Relaxed structures: amorphous SiO2/HfO2 with an oxide layer of 50% C and 50% Ga

Each slab has the added oxide between SiO2 below and HfO2 above. Learned potentials melted, quenched and relaxed it. DFT then relaxed only its middle, for up to 12 steps.

A slab (C4Ga4Hf24O110Si24), relaxed in r2SCAN:
166
Lattice="10.5 0 0 0 10.5 0 0 0 30" pbc="T T F"
O 10.183 8.895 5.455
O 0.717 1.18 5.678
O 9.416 6.224 5.726
O 10.373 3.712 5.804
O 7.665 4.291 6.076
O 4.187 0.811 6.173
O 5.076 3.48 6.218
Si 9.2 7.764 6.221
Si 0.645 10.102 6.15
O 7.568 8.087 6.275
O 2.205 9.547 6.306
O 2.51 2.918 6.355
Si 9.216 4.729 6.38
Si 0.905 2.618 6.481
O 4.89 8.663 6.628
Si 3.995 2.358 6.747
Si 6.223 4.49 6.824
O 5.842 6.102 6.785
Si 3.746 9.859 6.846
Si 6.169 7.696 7.084
O 10.27 10.38 7.483
O 9.73 7.758 7.756
O 9.373 4.705 8.01
O 0.59 2.769 8.101
O 4.166 2.169 8.367
O 6.368 3.982 8.351
Si 9.988 9.17 8.497
O 3.679 10.112 8.466
O 6.127 0.39 8.648
O 6.428 7.874 8.707
Si 10.389 3.931 9.023
Si 4.596 0.791 9.129
O 0.977 9.071 9.117
O 8.571 9.499 9.174
O 8.158 1.663 9.532
Si 7.486 0.18 9.579
O 1.16 4.881 9.575
Si 5.902 4.212 9.901
O 5.304 5.722 9.877
Si 5.923 7.202 10.065
O 9.8 3.41 10.403
O 2.04 7.252 10.588
O 4.476 0.775 10.681
Si 8.38 2.762 10.71
O 7.285 3.956 10.71
Si 1.227 8.646 10.708
O 4.816 3.315 10.761
Si 1.661 5.69 10.904
O 4.895 8.135 10.914
O 7.237 7.058 10.993
O 7.099 10.438 11.152
O 1.97 9.881 11.45
O 10.371 8.269 11.625
Si 4.557 2.011 11.717
O 3.006 5.161 11.689
O 0.315 5.733 11.848
O 8.384 2.011 12.133
Si 7.229 0.919 12.472
O 3.16 1.702 12.505
Si 4.673 8.354 12.508
Si 6.995 6.763 12.56
Si 10.093 6.964 12.591
Si 2.711 0.114 12.718
O 5.837 1.76 12.664
O 5.762 5.67 12.684
Si 4.058 5.6 12.902
O 4.135 9.796 12.881
O 8.539 6.662 13.058
O 3.736 7.198 13.124
O 6.214 8.135 13.226
O 7.624 0.118 13.781
O 0.405 7.22 14.038
O 1.84 10.469 14.028
O 3.8 4.669 14.158
O 0.977 5.054 14.345
C 1.104 6.282 14.655
Ga 6.816 9.398 14.763
O 5.077 9.666 15.393
Ga 2.561 4.689 15.527
O 1.956 6.597 15.548
O 7.873 8.012 15.552
Ga 1.706 0.241 15.784
O 1.648 2.16 15.855
C 4.619 0.198 16
O 5.257 1.308 15.99
O 3.495 0.065 16.628
C 7.978 8.608 16.68
O 7.416 9.793 16.729
O 3.758 4.097 16.829
O 0.493 9.884 16.752
C 1.106 2.748 16.889
O 1.06 4.06 16.888
Ga 5.201 2.908 16.997
O 6.804 3.65 17.142
O 8.467 8.154 17.751
O 0.667 2.184 17.918
O 5.593 0.397 18.742
O 9.082 3.161 18.736
O 9.124 5.614 18.746
O 1.984 5.804 18.679
O 5.49 8.417 18.688
O 2.207 8.476 18.658
Hf 0.489 9.779 18.693
Hf 7.434 4.378 18.848
Hf 3.708 4.714 18.846
O 5.588 5.617 18.79
O 9.043 0.177 18.855
O 2.172 0.414 18.864
O 4.814 2.928 18.923
Hf 7.236 9.667 18.941
Hf 0.331 4.266 19.072
Hf 3.825 9.616 19.11
O 2.327 3.462 19.572
O 0.092 8.15 19.949
Hf 9.023 1.743 20.195
Hf 5.593 7.037 20.221
Hf 1.989 7.121 20.178
Hf 1.881 1.707 20.344
Hf 5.624 1.678 20.275
O 7.209 2.922 20.293
Hf 9.051 6.89 20.284
O 7.451 8.171 20.288
O 0.177 2.903 20.594
O 3.806 8.256 20.587
O 0.295 0.4 20.686
O 7.256 0.394 20.709
O 3.812 0.622 20.731
O 0.326 5.67 20.728
O 3.79 5.713 20.679
O 7.306 5.665 20.721
O 2.04 1.595 22.385
O 5.539 1.592 22.385
O 9.045 1.597 22.387
O 2.038 6.844 22.383
O 5.542 6.841 22.381
O 9.05 6.846 22.384
O 2.036 4.317 22.582
O 5.538 4.314 22.578
O 9.04 4.317 22.578
O 2.041 9.567 22.584
O 5.54 9.564 22.579
O 9.042 9.567 22.583
Hf 0.291 0.182 22.871
Hf 3.789 0.181 22.87
Hf 7.289 0.179 22.87
Hf 0.288 5.434 22.867
Hf 3.787 5.429 22.863
Hf 7.288 5.429 22.866
Hf 2.035 2.844 23.97
Hf 5.536 2.843 23.97
Hf 9.039 2.846 23.97
Hf 2.04 8.093 23.97
Hf 5.54 8.091 23.968
Hf 9.042 8.095 23.972
O 3.788 1.548 24.343
O 7.285 1.548 24.341
O 0.289 1.552 24.343
O 0.289 6.801 24.344
O 3.791 6.796 24.337
O 7.29 6.798 24.337
O 0.285 3.995 24.397
O 3.788 3.989 24.391
O 7.287 3.99 24.393
O 0.291 9.243 24.4
O 3.791 9.238 24.395
O 7.288 9.239 24.396

A slab (C4Ga4Hf24O110Si24), relaxed in r2SCAN:
166
Lattice="10.5 0 0 0 10.5 0 0 0 30" pbc="T T F"
O 1.71 0.561 5.456
O 2.025 3.406 5.584
O 2.77 6.049 5.846
O 9.518 6.581 5.836
O 8.828 3.955 5.895
O 10.242 9.147 5.93
O 4.935 7.755 5.959
O 2.35 8.626 5.964
Si 1.447 2 6.177
O 10.325 1.927 6.3
Si 1.227 9.735 6.299
O 7.623 1.511 6.405
Si 3.375 7.465 6.414
O 7.717 8.217 6.51
Si 2.111 4.739 6.56
Si 9.323 7.994 6.618
Si 8.882 2.516 6.672
Si 9.522 5.212 6.678
Si 6.15 8.318 6.93
O 5.924 9.937 7.023
O 0.576 4.932 7.058
Si 6.875 0.625 7.571
O 2.175 1.933 7.634
O 3.033 4.495 7.855
O 1.116 10.161 7.889
O 8.635 5.38 8.046
O 3.365 7.484 8.04
O 9.944 7.774 8.124
O 8.842 2.826 8.27
O 5.944 7.46 8.31
O 8.086 10.448 8.416
O 5.98 1.523 8.563
Si 1.67 0.915 8.787
Si 8.258 4.146 9.021
Si 4.543 7.228 9.129
O 6.67 3.954 9.244
Si 3.395 4.426 9.416
Si 5.807 2.654 9.699
O 4.279 3.118 9.733
Si 10.275 8.035 9.677
O 2.798 0.324 9.776
O 0.766 1.875 9.777
O 4.244 5.766 9.777
O 9.912 9.578 10.027
Si 8.482 10.297 9.972
O 1.3 7.845 10.249
O 2.072 4.187 10.336
O 4.586 8.322 10.298
O 8.92 4.311 10.451
O 9.353 7.096 10.636
O 8.59 1.208 10.757
O 7.383 9.403 10.772
Si 1.332 2.873 10.959
O 6.201 2.084 11.172
Si 2.686 0.406 11.403
O 2.361 1.936 11.824
Si 1.591 8.258 11.822
Si 4.413 8.73 11.844
Si 7.562 1.646 11.946
O 1.52 9.888 11.926
O 0.222 3.4 11.999
Si 9.243 4.058 12
O 4.078 10.321 11.973
Si 9.433 7.057 12.267
O 3.098 7.87 12.332
Si 7.244 9.211 12.399
O 8.211 2.965 12.654
O 9.185 5.512 12.734
O 0.435 7.545 12.706
O 5.787 8.538 12.667
O 7.396 0.303 12.914
O 4.679 4.763 12.86
O 8.38 8.146 12.87
C 3.592 4.681 13.261
O 2.504 4.612 13.656
O 10.185 1.656 14.437
O 1.822 0.692 14.508
C 0.779 1.205 14.499
O 6.039 1.94 14.734
O 6.804 6.194 14.788
O 6.988 9.307 15.29
C 5.986 5.693 15.436
O 4.098 2.697 15.502
Ga 7.082 0.567 15.614
C 5.069 1.881 15.575
O 1.207 2.977 16.145
O 5.13 5.221 16.088
O 5.187 0.934 16.46
O 8.438 1.291 16.548
O 8.594 4.544 16.593
Hf 9.789 2.997 16.663
Ga 6.811 8.434 16.848
Ga 2.833 3.055 16.855
O 5.515 7.528 17.788
O 7.999 7.563 17.927
O 3.101 4.527 18.001
O 6.72 9.906 18.102
O 3.403 1.978 18.23
O 10.483 4.378 18.216
Hf 8.658 5.639 18.312
O 9.989 1.955 18.353
O 10.398 6.92 18.424
O 3.029 7.018 18.485
O 10.263 9.957 18.55
O 6.651 1.913 18.638
O 6.668 5.019 18.564
Hf 4.792 5.809 18.575
O 3.071 10.003 18.582
Hf 4.935 0.523 18.701
Hf 8.437 0.567 18.721
Hf 1.474 5.739 18.84
Ga 1.398 0.149 19.131
Hf 6.766 8.202 19.745
O 8.582 4.254 19.938
Hf 10.09 8.311 19.905
Hf 3.236 8.398 19.948
Hf 3.219 3.044 19.967
Hf 10.255 3.113 19.973
Hf 6.729 3.362 19.951
O 4.825 4.228 20.028
O 5.068 9.432 20.009
O 8.328 9.485 20.075
O 1.538 4.195 20.209
O 1.444 1.629 20.267
O 5.003 6.886 20.311
O 8.41 6.912 20.34
O 4.763 1.618 20.399
O 8.53 1.718 20.405
O 1.408 9.275 20.371
O 1.431 6.846 20.468
O 3.188 2.791 22.038
O 6.688 2.798 22.043
O 10.182 2.795 22.032
O 3.196 8.039 22.033
O 6.703 8.046 22.037
O 10.187 8.041 22.028
O 3.195 0.264 22.225
O 6.693 0.268 22.232
O 10.189 0.267 22.222
O 3.193 5.512 22.233
O 6.692 5.519 22.24
O 10.192 5.512 22.229
Hf 1.441 1.379 22.511
Hf 4.943 1.382 22.523
Hf 8.441 1.386 22.517
Hf 1.442 6.625 22.515
Hf 4.943 6.63 22.522
Hf 8.445 6.634 22.519
Hf 3.189 4.041 23.625
Hf 6.69 4.048 23.629
Hf 10.188 4.042 23.621
Hf 3.194 9.293 23.616
Hf 6.698 9.296 23.622
Hf 10.193 9.295 23.611
O 1.433 2.745 23.986
O 4.936 2.748 23.999
O 8.441 2.753 23.995
O 1.44 5.189 24.049
O 1.442 7.998 23.981
O 4.948 7.999 23.992
O 8.453 8.002 23.994
O 1.444 10.439 24.036
O 4.943 10.439 24.046
O 8.446 10.446 24.043
O 4.937 5.191 24.053
O 8.442 5.196 24.05

A slab (C4Ga4Hf24O110Si24), relaxed in r2SCAN:
166
Lattice="10.5 0 0 0 10.5 0 0 0 30" pbc="T T F"
O 8.546 9.016 5.41
O 9.991 1.163 5.607
O 8.214 6.169 5.64
O 1.482 3.083 6.036
O 9.409 3.753 6.053
O 6.736 4.058 6.236
Si 7.879 7.685 6.174
Si 9.007 10.452 6.162
O 2.165 5.665 6.319
O 6.249 7.796 6.329
O 7.59 0.715 6.379
Si 10.462 2.546 6.396
Si 8.198 4.75 6.483
O 3.49 7.952 6.623
O 4.088 3.887 6.656
Si 2.477 4.132 6.804
O 5.176 10.099 6.845
Si 4.969 8.501 7.067
Si 2.273 7.023 7.217
Si 5.566 3.624 7.284
O 0.841 7.789 7.266
Si 6.334 0.602 7.397
O 9.816 9.944 7.487
O 5.664 2.043 7.597
O 8.616 7.689 7.611
O 10.492 2.224 7.979
Si 10.016 8.405 7.988
O 8.33 4.993 8.1
O 2.137 4.033 8.389
O 5.89 4.426 8.683
O 2.608 6.528 8.742
O 4.992 8.235 8.656
O 6.987 0.029 8.762
Si 7.31 4.896 9.364
O 1.894 1.586 9.535
Si 0.312 1.895 9.495
Si 2.244 5.179 9.528
O 3.536 10.125 9.483
O 10.342 8.494 9.584
O 7.739 3.314 9.827
O 9.983 0.579 9.923
Si 4.393 8.871 10.007
O 0.83 5.4 10.294
Si 7.037 10.184 10.31
Si 2.578 0.486 10.453
O 0.03 2.979 10.638
O 3.338 4.735 10.63
O 7.915 8.871 10.596
Si 10.496 9.732 10.64
O 7.392 5.65 10.796
O 5.426 2.326 10.897
O 5.567 9.659 10.909
Si 7.042 2.5 11.031
O 3.645 7.862 10.993
O 1.533 9.919 11.046
O 7.55 0.952 11.155
Si 0.358 4.332 11.433
O 3.282 1.118 11.733
Si 8.426 8.685 12.146
O 9.778 9.643 12.114
Si 4.554 1.979 12.241
O 9.53 4.77 12.196
Si 7.924 4.921 12.248
Si 3.16 4.625 12.255
O 7.319 3.398 12.351
O 9.182 7.295 12.418
O 1.577 4.298 12.513
Si 3.294 7.617 12.6
O 4.039 3.4 12.827
O 3.613 6.04 12.89
O 1.728 7.837 12.967
Ga 5.621 9.774 13.05
O 7.285 9.109 13.17
O 5.367 1.042 13.273
O 4.278 8.633 13.363
Ga 0.091 7.572 13.493
O 7.445 5.615 13.613
O 10.475 1.716 13.767
C 0.138 0.793 14.432
Ga 8.466 5.884 15.075
O 9.826 7.198 15.053
O 0.318 10.346 15.078
O 4.723 4.631 15.294
O 9.513 4.385 15.448
C 5.459 3.859 15.723
O 3.003 8.143 15.763
C 3.883 8.878 15.907
O 4.74 9.641 16.044
O 6.223 3.067 16.155
C 10.279 4.293 16.462
O 7.595 6.587 16.476
O 0.433 3.217 16.672
O 7.687 9.565 16.683
Ga 8.722 8.091 16.794
O 10.366 5.27 17.302
O 10.316 8.145 17.994
O 5.265 7.85 18.142
O 2.566 0.877 18.248
O 5.339 1.04 18.22
O 5.233 4.445 18.211
O 0.079 0.873 18.324
O 7.782 4.392 18.343
O 2.308 4.485 18.34
Hf 6.643 9.851 18.342
O 7.806 1.152 18.381
O 2.399 7.977 18.385
Hf 1.351 2.545 18.472
Hf 6.46 6.203 18.512
Hf 1.308 6.268 18.567
O 7.734 7.912 18.573
Hf 6.469 2.742 18.675
Hf 1.231 9.726 18.701
O 10.294 2.955 19.669
Hf 3.971 0.917 19.779
Hf 9.162 1.003 19.797
Hf 3.863 4.47 19.775
Hf 3.99 7.96 19.752
Hf 9.012 4.515 19.869
O 10.288 6.19 19.851
Hf 9.155 7.996 19.895
O 5.058 9.686 19.932
O 5.026 6.186 20.045
O 5.042 2.73 20.105
O 10.35 9.662 20.149
O 2.505 2.667 20.207
O 2.495 6.205 20.249
O 7.825 9.817 20.189
O 7.791 2.753 20.333
O 7.731 6.168 20.298
O 2.53 9.755 20.276
O 3.674 0.967 21.938
O 8.926 0.97 21.946
O 3.673 4.471 21.939
O 8.923 4.473 21.946
O 3.675 7.97 21.938
O 8.926 7.969 21.945
O 1.147 0.975 22.137
O 6.399 0.977 22.137
O 1.145 4.474 22.134
O 6.398 4.476 22.137
O 1.148 7.974 22.136
O 6.399 7.976 22.139
Hf 2.261 2.725 22.422
Hf 7.513 2.725 22.429
Hf 2.262 6.224 22.422
Hf 7.513 6.225 22.431
Hf 2.263 9.724 22.423
Hf 7.514 9.725 22.43
Hf 4.926 0.973 23.523
Hf 10.178 0.974 23.529
Hf 4.926 4.474 23.523
Hf 10.178 4.474 23.528
Hf 4.926 7.974 23.524
Hf 10.178 7.973 23.528
O 3.631 2.723 23.893
O 8.883 2.726 23.902
O 0.826 6.223 23.949
O 3.633 6.226 23.894
O 8.883 6.226 23.904
O 0.825 9.725 23.949
O 3.633 9.722 23.895
O 8.884 9.721 23.903
O 0.824 2.725 23.95
O 6.072 2.725 23.951
O 6.073 6.224 23.951
O 6.073 9.727 23.95

A slab (C4Ga4Hf24O110Si24), relaxed in r2SCAN:
166
Lattice="10.5 0 0 0 10.5 0 0 0 30" pbc="T T F"
O 1.194 2.421 5.39
O 9.444 0.815 5.75
O 3.773 2.955 5.815
O 1.853 4.984 5.773
O 1.628 7.661 5.868
O 5.391 8.342 6.024
O 7.312 9.922 6.049
Si 2.246 3.444 6.108
O 3.962 6.274 6.094
O 5.031 0.62 6.164
Si 0.433 1.247 6.212
O 1.341 10.381 6.169
O 9.752 8.802 6.338
Si 2.404 6.354 6.463
O 6.418 5.698 6.595
Si 0.856 8.887 6.606
Si 5.823 9.786 6.638
Si 8.786 10.09 6.601
Si 4.861 2.137 6.722
O 6.269 3.005 6.734
Si 5.295 6.881 6.738
Si 6.443 4.4 7.587
O 0.125 1.775 7.715
O 2.088 3.343 7.707
O 2.34 6.485 8.092
O 1.108 8.76 8.204
O 8.699 10.322 8.217
O 4.353 1.982 8.274
O 5.27 7.155 8.339
O 5.719 9.681 8.266
O 5.158 4.375 8.583
O 7.704 4.504 8.618
Si 0.986 2.712 8.695
Si 1.553 7.498 9.105
Si 5.941 8.342 9.195
O 0.121 3.906 9.342
O 7.58 8.201 9.348
Si 4.493 3.131 9.416
Si 8.389 9.607 9.617
O 0.329 6.63 9.655
O 1.465 1.718 9.881
O 3.116 3.812 9.961
Si 7.777 4.563 10.258
Si 0.103 5.184 10.337
O 2.352 8.176 10.334
O 9.76 9.544 10.539
O 5.198 8.317 10.618
O 7.295 10.378 10.584
O 5.176 2.464 10.723
O 7.932 3.071 10.843
O 9.078 5.353 10.839
O 6.42 5.299 10.863
O 1.289 4.968 11.447
Si 1.401 1.547 11.479
Si 2.688 4.115 11.485
O 1.902 0.019 11.768
Si 2.107 8.899 11.757
Ga 6.55 2.648 11.882
O 10.375 1.899 11.991
O 3.904 4.953 12.138
Si 9.838 9.194 12.15
O 2.359 2.669 12.189
Si 5.519 5.257 12.241
Si 4.979 8.234 12.218
Si 7.226 10.003 12.169
O 0.682 8.309 12.375
O 8.28 8.768 12.409
O 3.42 8.491 12.617
O 7.674 1.041 12.752
O 5.52 6.812 12.798
O 5.804 9.554 12.755
Si 9.351 1.363 13.134
O 6.174 4.014 13.079
O 9.937 10.361 13.297
O 9.228 2.299 14.408
O 1.539 6.209 14.476
C 0.699 6.882 14.873
O 7.4 8.488 14.943
O 8.56 5.385 15.143
O 1.808 1.561 15.178
O 10.347 7.581 15.282
Ga 8.217 7.043 15.545
C 1.407 2.569 15.581
Hf 8.314 3.553 15.7
O 6.482 3.188 16.039
O 0.988 3.575 15.992
O 5.166 0.716 16.397
Ga 6.924 9.134 16.552
O 5.015 9.054 16.728
C 4.497 10.217 16.847
Ga 5.335 2.424 17.143
O 2.547 7.311 17.052
C 3.526 6.713 17.228
O 7.88 7.52 17.333
O 7.708 0.013 17.388
O 4.509 6.106 17.397
O 3.358 10.377 17.399
O 3.744 3.126 17.515
O 8.839 3.514 17.579
O 6.333 2.086 18.897
O 0.983 9.162 18.892
O 1.215 1.921 18.988
O 1.671 5.078 18.989
Hf 2.32 0.076 19.145
Hf 2.719 3.405 19.122
O 6.374 8.844 19.153
Hf 7.57 0.116 19.301
Hf 8.01 3.517 19.321
O 7.071 5.388 19.259
Hf 7.872 7.339 19.322
O 8.818 1.594 19.928
O 9.713 6.821 19.911
O 3.559 1.596 19.963
O 8.795 9.188 20.02
O 4.316 3.947 20.301
O 3.53 9.56 20.27
O 9.609 3.951 20.41
O 4.345 6.891 20.384
Hf 0.577 5.43 20.538
Hf 0.191 8.69 20.564
Hf 0.138 2.063 20.671
Hf 5.278 2.069 20.714
Hf 5.573 5.442 20.695
Hf 5.133 8.659 20.714
O 6.308 0.246 21.035
O 1.045 0.174 21.062
O 1.523 3.566 21.169
O 6.726 3.568 21.172
O 1.407 7.17 21.215
O 6.817 7.164 21.186
O 0.209 1.9 22.806
O 5.458 1.899 22.808
O 0.207 5.402 22.805
O 5.457 5.402 22.806
O 0.208 8.903 22.804
O 5.457 8.9 22.805
O 2.736 1.893 23.002
O 7.986 1.895 23.003
O 2.736 5.392 23.002
O 7.986 5.393 23.004
O 2.736 8.893 23.002
O 7.986 8.893 23.001
Hf 1.622 0.143 23.291
Hf 6.873 0.143 23.29
Hf 1.623 3.643 23.29
Hf 6.873 3.645 23.291
Hf 1.624 7.144 23.288
Hf 6.873 7.144 23.29
Hf 4.209 1.892 24.392
Hf 9.46 1.894 24.392
Hf 4.208 5.393 24.391
Hf 9.46 5.394 24.39
Hf 4.209 8.892 24.39
Hf 9.459 8.893 24.391
O 0.255 0.148 24.764
O 3.064 0.142 24.816
O 5.504 0.145 24.762
O 8.314 0.143 24.815
O 0.255 3.649 24.76
O 3.063 3.642 24.817
O 5.504 3.647 24.763
O 8.314 3.643 24.819
O 0.255 7.148 24.761
O 3.063 7.142 24.814
O 5.504 7.148 24.763
O 8.314 7.143 24.816

A slab (C4Ga4Hf24O110Si24), relaxed in r2SCAN:
166
Lattice="10.5 0 0 0 10.5 0 0 0 29" pbc="T T F"
O 4.05 3.231 5.015
O 6.595 4.036 5.087
O 1.349 4.02 5.267
O 7.47 6.649 5.278
O 6.12 1.372 5.424
O 5.039 7.69 5.433
O 3.249 5.728 5.498
Si 5.555 2.891 5.6
O 6.96 9.418 5.635
Si 2.902 4.169 5.747
O 9.084 4.483 5.686
Si 7.578 5.099 5.852
Si 6.583 7.89 5.914
O 8.576 0.774 6.106
Si 0.034 3.964 6.252
Si 3.808 7.034 6.262
Si 7.029 0.372 6.361
O 2.605 8.134 6.371
O 0.008 2.388 6.639
O 0.534 10.145 6.604
Si 9.966 0.881 6.916
O 5.448 2.96 7.206
O 2.979 3.756 7.339
Si 1.488 8.949 7.257
O 0.316 5.029 7.443
O 6.995 5.216 7.387
O 6.71 7.757 7.539
O 4.504 6.445 7.636
O 0.514 7.755 7.813
O 6.599 0.377 7.985
Si 6.077 6.374 8.105
Si 4.164 3.02 8.163
O 2.411 9.719 8.343
O 9.461 0.794 8.446
Si 0.559 6.25 8.454
O 3.743 1.508 8.571
O 2.092 6.141 9.046
Si 2.605 0.497 9.297
Si 5.922 0.467 9.41
O 4.733 3.819 9.437
O 1.214 1.204 9.558
O 6.212 6.212 9.66
O 10.034 6.253 9.713
O 7.547 3.733 9.819
Si 10.133 1.259 9.858
O 5.654 9.54 10.032
O 9.928 2.828 10.134
O 5.925 1.778 10.288
Si 6.043 3.482 10.341
Si 2.508 6.449 10.603
O 3.22 0.076 10.7
O 2.542 8.062 10.782
Si 8.713 3.491 10.959
O 9.48 0.4 11.082
O 3.985 6.03 11.07
Si 5.578 6.094 11.142
Si 10.3 6.037 11.348
O 1.388 5.617 11.429
O 2.959 2.871 11.612
O 5.935 4.534 11.601
O 9.26 4.806 11.704
Si 5.907 9.067 11.663
Si 2.945 9.322 11.743
O 6.207 7.465 11.789
O 8.021 2.334 11.894
O 7.093 10.131 11.96
Si 8.309 0.732 12.213
O 10.15 7.307 12.296
C 3.671 2.353 12.371
O 4.467 9.214 12.388
O 1.774 9.552 12.768
O 4.417 1.84 13.092
Ga 0.884 8.061 13.471
O 8.603 0.664 13.762
O 2.296 6.944 13.879
O 2.195 3.422 14.279
Ga 3.704 7.34 14.85
O 7.228 2.621 14.934
O 5.389 6.755 14.859
O 0.016 8.826 14.866
O 6.398 0.059 15.094
Si 7.695 1.009 15.099
C 2.575 4.062 15.149
C 7.34 3.721 15.667
O 6.229 4.345 15.819
C 9.863 8.662 15.935
O 2.966 4.747 16.007
O 8.745 8.06 15.997
O 8.431 4.143 16.116
O 3.685 8.62 16.099
Ga 4.923 10.111 16.078
O 3.852 1.024 16.319
O 8.678 0.959 16.33
Ga 6.071 6.12 16.404
O 10.331 9.088 17.053
O 4.787 6.28 17.789
O 7.32 6.398 17.808
O 5.254 9.485 17.799
O 9.921 6.287 18.047
O 9.938 2.926 18.095
O 2.164 2.982 18.086
O 4.679 3.048 18.099
O 2.289 6.441 18.122
Hf 3.471 1.355 18.172
O 7.385 2.893 18.193
Hf 8.812 8.034 18.185
O 2.504 9.911 18.249
Hf 8.67 1.281 18.28
Hf 8.827 4.577 18.334
Hf 3.59 8.155 18.255
O 7.839 9.856 18.266
Hf 3.496 4.66 18.449
O 10.339 0.878 19.38
O 5.043 1.01 19.488
O 10.346 8.284 19.533
Hf 6.262 9.825 19.532
Hf 0.833 2.841 19.591
Hf 6.026 2.842 19.637
Hf 0.859 6.42 19.564
Hf 6.143 6.388 19.631
O 5.022 8.078 19.747
Hf 1.136 9.871 19.702
O 10.343 4.634 19.807
O 5.034 4.711 19.843
O 7.469 1.146 20.043
O 2.292 4.643 20.038
O 7.581 4.752 19.97
O 7.567 7.984 19.955
O 2.315 8.096 20.036
O 2.243 1.214 20.055
O 4.017 6.378 21.65
O 9.266 6.38 21.645
O 9.271 9.885 21.649
O 4.019 2.88 21.657
O 9.269 2.881 21.651
O 4.022 9.884 21.656
O 6.738 2.878 21.849
O 1.486 6.381 21.839
O 6.737 6.38 21.839
O 1.492 9.883 21.85
O 6.739 9.879 21.846
O 1.489 2.881 21.85
Hf 2.606 1.133 22.14
Hf 7.855 1.13 22.134
Hf 2.603 4.633 22.134
Hf 7.853 4.63 22.128
Hf 2.603 8.13 22.132
Hf 7.853 8.13 22.126
Hf 0.014 2.881 23.239
Hf 5.267 2.879 23.242
Hf 0.014 6.38 23.231
Hf 5.266 6.378 23.234
Hf 0.016 9.88 23.237
Hf 5.267 9.877 23.241
O 3.969 1.133 23.62
O 9.217 1.133 23.611
O 3.967 4.633 23.611
O 9.216 4.636 23.607
O 3.969 8.129 23.606
O 9.218 8.131 23.602
O 1.16 1.131 23.664
O 6.412 1.127 23.66
O 1.159 4.633 23.658
O 6.411 4.631 23.656
O 1.161 8.127 23.656
O 6.412 8.126 23.656
